Relaxed structures from a DFT study of CH3N adsorbed on Si-terminated ZrSi2(021) (axes c < a < b)

They can include metastable forms and reference structures, such as a clean host or a free molecule. Learned potentials proposed many of the starting structures, and made any amorphous part.

A slab (CH3NSi36Zr18), relaxed in rev-vdW-DF2 with the first 30 atoms held:
59
Lattice="9.9472 0 0 -3.7619 9.2084 0 0 0 25" pbc="T T F"
Si 2.498 0.55 6
Si 4.559 3.619 6
Si 6.621 6.689 6
Si 7.399 1.712 6.352
Si -0.487 4.781 6.352
Si 1.575 7.851 6.352
Zr 9.669 0.187 7.045
Zr 1.783 3.256 7.045
Zr 3.845 6.326 7.045
Zr 4.782 1.242 7.301
Zr 6.844 4.311 7.301
Zr -1.041 7.381 7.301
Si -0.833 2.787 7.994
Si 1.229 5.856 7.994
Si 3.291 8.926 7.994
Si 2.007 0.879 8.345
Si 4.068 3.949 8.345
Si 6.13 7.018 8.345
Si 5.917 2.707 9.291
Si -1.969 5.777 9.291
Si 0.093 8.846 9.291
Si 8.756 0.8 9.642
Si 0.871 3.869 9.642
Si 2.932 6.939 9.642
Zr 3.141 2.345 10.335
Zr 5.202 5.414 10.335
Zr -2.683 8.484 10.335
Zr 6.14 0.33 10.591
Zr 8.202 3.4 10.591
Zr 0.316 6.469 10.591
Si 0.516 1.883 11.285
Si 2.575 4.949 11.285
Si 4.635 8.023 11.277
Si 5.401 3.044 11.651
Si -2.495 6.131 11.673
Si -0.414 9.197 11.652
Si 7.246 1.836 12.604
Si -0.671 4.905 12.6
Si 1.403 7.945 12.604
Si 2.285 2.92 12.945
Si 4.303 6.018 13.011
Si -3.583 9.088 13.011
Zr 4.573 1.383 13.618
Zr 6.57 4.458 13.624
Zr -1.281 7.579 13.624
Zr -0.333 2.562 13.923
Zr 1.626 5.478 13.923
Zr 3.709 8.645 13.893
Si 1.846 1.001 14.491
Si 3.895 4.051 14.491
Si 5.905 7.17 14.528
Si 7.057 2.005 14.941
Si 1.175 8.057 14.941
Si -1.071 5.174 14.998
N 0.371 4.205 15.363
H 1.667 3.323 16.778
C 0.761 3.946 16.764
H -0.036 3.412 17.31
H 0.978 4.887 17.299

A slab (CH3NSi36Zr18), relaxed in rev-vdW-DF2 with the first 30 atoms held:
59
Lattice="9.9472 0 0 -3.7619 9.2084 0 0 0 25" pbc="T T F"
Si 2.498 0.55 6
Si 4.559 3.619 6
Si 6.621 6.689 6
Si 7.399 1.712 6.352
Si -0.487 4.781 6.352
Si 1.575 7.851 6.352
Zr 9.669 0.187 7.045
Zr 1.783 3.256 7.045
Zr 3.845 6.326 7.045
Zr 4.782 1.242 7.301
Zr 6.844 4.311 7.301
Zr -1.041 7.381 7.301
Si -0.833 2.787 7.994
Si 1.229 5.856 7.994
Si 3.291 8.926 7.994
Si 2.007 0.879 8.345
Si 4.068 3.949 8.345
Si 6.13 7.018 8.345
Si 5.917 2.707 9.291
Si -1.969 5.777 9.291
Si 0.093 8.846 9.291
Si 8.756 0.8 9.642
Si 0.871 3.869 9.642
Si 2.932 6.939 9.642
Zr 3.141 2.345 10.335
Zr 5.202 5.414 10.335
Zr -2.683 8.484 10.335
Zr 6.14 0.33 10.591
Zr 8.202 3.4 10.591
Zr 0.316 6.469 10.591
Si 0.51 1.875 11.282
Si 2.567 4.957 11.269
Si 4.643 8.027 11.282
Si 5.429 3.035 11.644
Si -2.482 6.127 11.657
Si -0.426 9.189 11.657
Si 7.241 1.818 12.593
Si -0.651 4.9 12.605
Si 1.403 7.958 12.605
Si 2.241 2.914 12.954
Si 4.335 6.032 12.954
Si -3.542 9.06 13.027
Zr 4.562 1.37 13.623
Zr 6.643 4.468 13.623
Zr -1.243 7.516 13.636
Zr -0.389 2.482 13.867
Zr 3.741 8.63 13.867
Zr 1.72 5.527 14.01
Si 3.978 4.009 14.442
Si 1.845 1.024 14.547
Si 5.936 7.113 14.547
Si 7.03 1.959 14.933
Si -0.874 5.024 14.941
Si 1.204 8.118 14.941
N 2.88 4.748 15.562
C 2.895 4.742 17.013
H 2.813 3.714 17.41
H 3.826 5.187 17.407
H 2.046 5.326 17.403
